Relaxed structures: R-3c LaAlO3(10-14) on F-43m AlP(110)

1 cell of LaAlO3(10-14) on 2 of AlP(110), with [1-210] along [001]; the film is strained by +2.2% and +2.1% in the plane and −0.9% along its normal. The learned potential PET-MAD placed the film on the substrate, for up to three pairs of terminations. DFT then relaxed up to 6 Å on each side of the interface, with the rest of the substrate held and the rest of the film rigid, and the same atoms of each slab alone.

The strained slab of R-3c LaAlO3(10-14) alone (14 Al, 14 La and 42 O atoms), relaxed in r2SCAN+rVV10:
70
Lattice="0 5.4636 0 -7.7267 0 0 0 0 32" pbc="T T F"
O -7.695 0.334 7.037
O -3.891 0.349 7.099
La -1.923 4.847 7.949
O -5.8 2.182 8.008
La -5.795 4.784 8.015
Al -7.692 1.804 8.136
O -1.92 1.942 8.092
Al -3.891 1.83 8.166
O -3.784 3.477 9.125
O -0.074 3.408 9.214
O -7.588 0.702 9.544
O -3.984 0.784 9.637
La -1.907 2.016 10.682
O -5.789 4.534 10.709
Al -7.724 4.729 10.698
Al -3.862 4.709 10.698
O -1.935 4.848 10.66
La -5.811 2.015 10.751
O -3.741 3.211 11.885
O -7.623 0.615 12.043
O -0.123 3.355 12.017
O -3.961 0.457 12.186
O -5.801 2.144 13.343
O -1.931 1.821 13.365
Al -3.866 1.982 13.355
Al -0.002 1.983 13.355
La -5.8 4.712 13.356
La -1.937 4.715 13.355
O -7.607 0.518 14.585
O -3.766 3.445 14.582
O -3.99 0.716 14.774
O -0.108 3.253 14.774
La -5.807 1.983 16.001
La -1.944 1.98 16.002
O -5.801 4.553 16.012
Al -3.873 4.715 16.002
Al -0.01 4.714 16.002
O -1.946 4.876 15.989
O -7.636 0.713 17.228
O -3.751 3.25 17.232
O -3.978 0.521 17.421
O -0.134 3.448 17.42
Al -3.881 1.982 18.648
Al -0.017 1.983 18.648
O -5.816 2.144 18.636
La -5.815 4.712 18.649
La -1.951 4.715 18.648
O -1.945 1.821 18.658
O -7.637 0.456 19.808
O -3.993 0.622 19.956
O -3.779 3.36 19.969
O -0.123 3.213 20.111
La -5.798 2.019 21.252
La -1.987 2.026 21.311
O -5.82 4.548 21.293
Al -3.889 4.729 21.299
Al -0.019 4.711 21.298
O -1.951 4.837 21.314
O -7.641 0.788 22.359
O -4.005 0.7 22.455
O -3.81 3.404 22.762
O -0.097 3.485 22.872
Al -7.722 1.845 23.83
Al -3.914 1.815 23.862
O -1.966 1.946 23.907
O -5.808 2.176 23.982
La -5.815 4.808 23.975
La -1.959 4.873 24.029
O -7.719 0.357 24.903
O -3.916 0.333 24.965

The interface (34 Al, 14 La, 42 O and 20 P atoms), relaxed in r2SCAN+rVV10:
110
Lattice="0 5.4636 0 -7.7267 0 0 0 0 50.4" pbc="T T F"
P -3.868 1.223 6.629
P -0.005 1.223 6.629
Al -5.799 2.326 7.237
Al -1.936 2.326 7.237
Al -3.864 0.003 8.651
Al -0.001 0.003 8.651
P -5.797 4.099 8.746
P -1.934 4.099 8.746
P -3.863 1.342 10.645
P 0 1.342 10.645
Al -5.794 2.717 10.684
Al -1.93 2.717 10.684
Al -3.863 0 12.591
Al 0 0 12.591
P -5.795 4.098 12.591
P -1.932 4.098 12.591
P -3.863 1.366 14.523
P 0 1.366 14.523
Al -5.795 2.732 14.523
Al -1.932 2.732 14.523
Al -3.863 0 16.455
Al 0 0 16.455
P -5.795 4.098 16.455
P -1.932 4.098 16.455
P -3.863 1.366 18.386
P 0 1.366 18.386
Al -5.795 2.732 18.386
Al -1.932 2.732 18.386
Al -3.862 0.001 20.324
P -5.793 4.097 20.318
P -1.933 4.095 20.32
Al -0.001 5.462 20.32
Al -5.793 2.725 22.244
P -3.861 1.369 22.267
P -0.002 1.375 22.252
Al -1.933 2.732 22.253
Al -7.712 5.413 24.117
Al -3.877 5.409 24.142
P -5.797 4.005 24.195
P -1.929 4.018 24.211
O -7.686 0.643 25.768
O -3.903 0.623 25.813
La -1.923 4.897 26.936
Al -7.709 1.933 27.034
La -5.797 4.832 26.956
O -1.933 1.94 27.126
Al -3.878 1.95 27.051
O -5.796 2.145 27.119
O -3.789 3.572 28.002
O -0.08 3.489 28.097
O -7.649 0.687 28.363
O -3.939 0.775 28.46
La -5.806 2.023 29.622
La -1.909 2.029 29.589
O -5.795 4.582 29.606
Al -3.866 4.742 29.596
O -1.937 4.848 29.63
Al 0 4.762 29.597
O -3.774 3.235 30.771
O -7.614 0.667 30.906
O -0.098 3.387 30.916
O -3.979 0.501 31.056
O -1.942 1.843 32.23
Al -3.869 2.004 32.242
Al -0.006 2.005 32.242
La -5.803 4.736 32.242
La -1.94 4.739 32.242
O -5.797 2.166 32.252
O -7.632 0.542 33.468
O -3.747 3.469 33.472
O -3.974 0.734 33.661
O -0.13 3.271 33.661
La -5.811 2.007 34.889
La -1.947 2.004 34.888
O -5.812 4.574 34.876
Al -3.877 4.737 34.889
Al -0.013 4.736 34.889
O -1.941 4.897 34.898
O -7.618 0.737 36.118
O -3.776 3.274 36.115
O -4.001 0.539 36.307
O -0.118 3.466 36.308
O -1.956 1.843 37.523
Al -3.884 2.004 37.535
Al -0.021 2.005 37.535
O -5.812 2.166 37.545
La -5.818 4.736 37.535
La -1.955 4.739 37.535
O -7.673 0.469 38.686
O -3.793 3.538 38.688
O -3.963 0.784 39.015
O -0.109 3.224 39.014
La -5.829 2.018 40.169
La -1.968 1.994 40.171
O -5.825 4.639 40.191
Al -3.889 4.736 40.182
Al -0.028 4.737 40.182
O -1.961 4.832 40.204
O -7.702 0.807 41.221
O -3.847 3.201 41.222
O -3.947 0.511 41.789
O -0.079 3.499 41.79
Al -0.026 1.786 42.731
Al -3.892 2.224 42.733
O -1.972 1.943 42.812
O -5.835 2.065 42.819
La -5.837 4.72 42.891
La -1.974 4.758 42.89
O -0.013 0.309 43.803
O -3.875 3.7 43.803

The strained slab of R-3c LaAlO3(10-14) alone (14 Al, 14 La and 42 O atoms), relaxed in r2SCAN+rVV10:
70
Lattice="0 5.4636 0 -7.7267 0 0 0 0 32" pbc="T T F"
O -3.872 0.289 7.081
O -0.008 3.664 7.083
La -5.777 4.695 7.983
La -1.914 4.721 7.982
O -1.917 1.921 8.067
O -5.782 2.026 8.073
Al -3.857 1.755 8.151
Al -7.723 2.196 8.152
O -7.676 0.476 9.086
O -3.808 3.472 9.083
O -3.901 0.783 9.662
O -0.044 3.166 9.663
La -5.784 1.987 10.713
La -1.922 1.963 10.715
O -5.79 4.61 10.67
Al -7.723 4.704 10.701
Al -3.862 4.709 10.701
O -1.927 4.801 10.682
O -7.64 0.758 11.864
O -3.787 3.192 11.863
O -3.956 0.438 12.196
O -0.079 3.51 12.198
O -1.939 1.812 13.343
Al -3.867 1.973 13.355
Al -0.004 1.974 13.355
O -5.795 2.135 13.365
La -5.801 4.705 13.354
La -1.938 4.708 13.355
O -7.63 0.511 14.581
O -3.744 3.438 14.585
O -3.972 0.703 14.774
O -0.128 3.24 14.774
La -5.808 1.976 16.002
La -1.945 1.973 16.001
O -5.81 4.543 15.989
Al -3.874 4.706 16.001
Al -0.011 4.705 16.001
O -1.939 4.866 16.011
O -7.615 0.706 17.231
O -3.774 3.243 17.228
O -3.998 0.508 17.42
O -0.116 3.435 17.42
O -1.954 1.812 18.636
Al -3.881 1.973 18.648
Al -0.018 1.974 18.648
La -5.816 4.705 18.647
La -1.952 4.708 18.648
O -5.81 2.135 18.658
O -7.67 0.439 19.798
O -3.791 3.507 19.801
O -3.96 0.753 20.128
O -0.107 3.193 20.127
La -5.827 1.988 21.281
La -1.966 1.963 21.283
O -5.823 4.608 21.304
Al -3.887 4.705 21.295
Al -0.026 4.706 21.295
O -1.959 4.802 21.317
O -7.7 0.776 22.334
O -3.845 3.171 22.334
O -3.944 0.48 22.902
O -0.076 3.468 22.902
Al -0.023 1.755 23.844
Al -3.89 2.193 23.846
O -1.97 1.912 23.925
O -5.833 2.034 23.931
La -5.834 4.689 24.004
La -1.971 4.727 24.003
O -0.01 0.278 24.916
O -3.872 3.669 24.916

The interface (34 Al, 14 La, 42 O and 20 P atoms), relaxed in r2SCAN+rVV10:
110
Lattice="0 5.4636 0 -7.7267 0 0 0 0 50.4" pbc="T T F"
P -3.868 1.223 6.616
P -0.005 1.223 6.616
Al -5.799 2.326 7.224
Al -1.936 2.326 7.224
Al -3.864 0.003 8.638
Al -0.001 0.003 8.638
P -5.797 4.099 8.733
P -1.934 4.099 8.733
P -3.863 1.342 10.632
P 0 1.342 10.632
Al -5.794 2.717 10.671
Al -1.93 2.717 10.671
Al -3.863 0 12.578
Al 0 0 12.578
P -5.795 4.098 12.578
P -1.932 4.098 12.578
P -3.863 1.366 14.51
P 0 1.366 14.51
Al -5.795 2.732 14.51
Al -1.932 2.732 14.51
Al -3.863 0 16.441
Al 0 0 16.441
P -5.795 4.098 16.441
P -1.932 4.098 16.441
P -3.863 1.366 18.373
P 0 1.366 18.373
Al -5.795 2.732 18.373
Al -1.932 2.732 18.373
Al -3.863 0.001 20.312
P -5.793 4.095 20.303
P -1.932 4.095 20.305
Al 0 5.462 20.308
P -0.002 1.374 22.238
Al -5.793 2.723 22.232
Al -1.933 2.731 22.241
P -3.86 1.369 22.253
Al -7.711 5.41 24.104
Al -3.876 5.407 24.127
P -5.796 4.003 24.181
P -1.928 4.017 24.195
O -7.686 0.641 25.753
O -3.901 0.622 25.797
La -5.796 4.831 26.942
La -1.922 4.895 26.922
Al -7.708 1.93 27.019
Al -3.876 1.947 27.036
O -1.932 1.937 27.11
O -5.794 2.141 27.102
O -3.788 3.569 27.985
O -0.078 3.488 28.077
O -7.648 0.685 28.348
O -3.937 0.77 28.442
La -5.804 2.018 29.608
La -1.909 2.024 29.574
O -5.793 4.577 29.588
Al -3.865 4.738 29.579
Al -7.725 4.758 29.58
O -1.936 4.842 29.613
O -3.773 3.231 30.755
O -7.613 0.659 30.892
O -0.096 3.379 30.896
O -3.977 0.497 31.037
O -1.94 1.837 32.214
Al -3.868 1.999 32.226
Al -0.004 2 32.226
O -5.796 2.16 32.236
La -5.802 4.73 32.226
La -1.938 4.733 32.226
O -7.631 0.537 33.452
O -3.745 3.463 33.456
O -3.973 0.729 33.645
O -0.128 3.265 33.645
La -5.809 2.001 34.873
La -1.946 1.998 34.872
O -5.811 4.569 34.86
Al -3.875 4.731 34.873
Al -0.011 4.731 34.873
O -1.94 4.892 34.882
O -7.616 0.731 36.102
O -3.775 3.269 36.099
O -3.999 0.533 36.291
O -0.117 3.461 36.292
O -1.955 1.837 37.507
Al -3.882 1.999 37.519
Al -0.019 2 37.519
O -5.81 2.16 37.529
La -5.816 4.73 37.519
La -1.953 4.733 37.519
O -3.978 0.571 38.777
O -0.131 3.422 38.778
O -7.648 0.675 38.892
O -3.772 3.321 38.895
La -5.823 2.003 40.158
La -1.96 1.998 40.16
O -5.807 4.599 40.175
Al -0.018 4.707 40.169
Al -3.879 4.753 40.169
O -1.943 4.861 40.19
O -3.959 0.774 41.263
O -0.085 3.22 41.26
O -7.656 0.534 41.735
O -3.8 3.463 41.736
Al -3.883 1.768 42.746
Al -0.015 2.229 42.746
O -1.933 1.908 42.826
O -5.796 2.087 42.835
La -5.793 4.706 42.876
La -1.929 4.758 42.875
O -3.904 0.278 43.813
O -0.044 3.713 43.813

The strained slab of R-3c LaAlO3(10-14) alone (14 Al, 14 La and 42 O atoms), relaxed in r2SCAN+rVV10:
70
Lattice="0 5.4636 0 -7.7267 0 0 0 0 32" pbc="T T F"
O -7.713 0.269 7.055
O -3.852 3.686 7.055
O -1.954 1.899 8.036
O -5.817 2.055 8.043
La -5.822 4.69 7.983
La -1.959 4.729 7.982
Al -0.009 1.744 8.121
Al -3.869 2.21 8.121
O -3.944 0.51 9.123
O -0.087 3.444 9.123
O -7.667 0.759 9.604
O -3.794 3.197 9.604
La -5.799 1.981 10.709
La -1.936 1.975 10.71
O -5.805 4.574 10.669
Al -3.87 4.681 10.699
Al -0.004 4.737 10.699
O -1.941 4.842 10.685
O -3.977 0.653 11.967
O -0.1 3.301 11.969
O -7.607 0.557 12.086
O -3.762 3.399 12.088
O -1.938 1.814 13.342
Al -3.865 1.976 13.355
Al -0.002 1.977 13.354
O -5.793 2.137 13.364
La -5.8 4.707 13.354
La -1.936 4.71 13.355
O -7.629 0.514 14.581
O -3.743 3.44 14.584
O -3.97 0.706 14.774
O -0.126 3.242 14.773
La -5.807 1.978 16.001
La -1.944 1.976 16.001
O -5.808 4.546 15.989
Al -3.873 4.708 16.001
Al -0.009 4.707 16.001
O -1.938 4.869 16.011
O -7.614 0.708 17.231
O -3.773 3.246 17.227
O -3.997 0.51 17.42
O -0.114 3.438 17.42
O -1.952 1.814 18.635
Al -3.88 1.976 18.648
Al -0.017 1.977 18.648
La -5.814 4.707 18.647
La -1.951 4.71 18.648
O -5.808 2.137 18.657
O -3.976 0.548 19.906
O -0.129 3.399 19.907
O -7.646 0.652 20.02
O -3.77 3.298 20.023
La -5.821 1.98 21.287
La -1.958 1.975 21.289
O -5.805 4.576 21.303
Al -3.877 4.73 21.297
Al -0.016 4.684 21.297
O -1.941 4.838 21.319
O -3.956 0.751 22.391
O -0.083 3.197 22.389
O -7.654 0.511 22.864
O -3.798 3.44 22.865
Al -3.881 1.745 23.874
Al -0.013 2.206 23.875
O -1.93 1.885 23.954
O -5.794 2.063 23.964
La -5.791 4.683 24.005
La -1.927 4.735 24.003
O -3.902 0.255 24.942
O -0.041 3.691 24.942
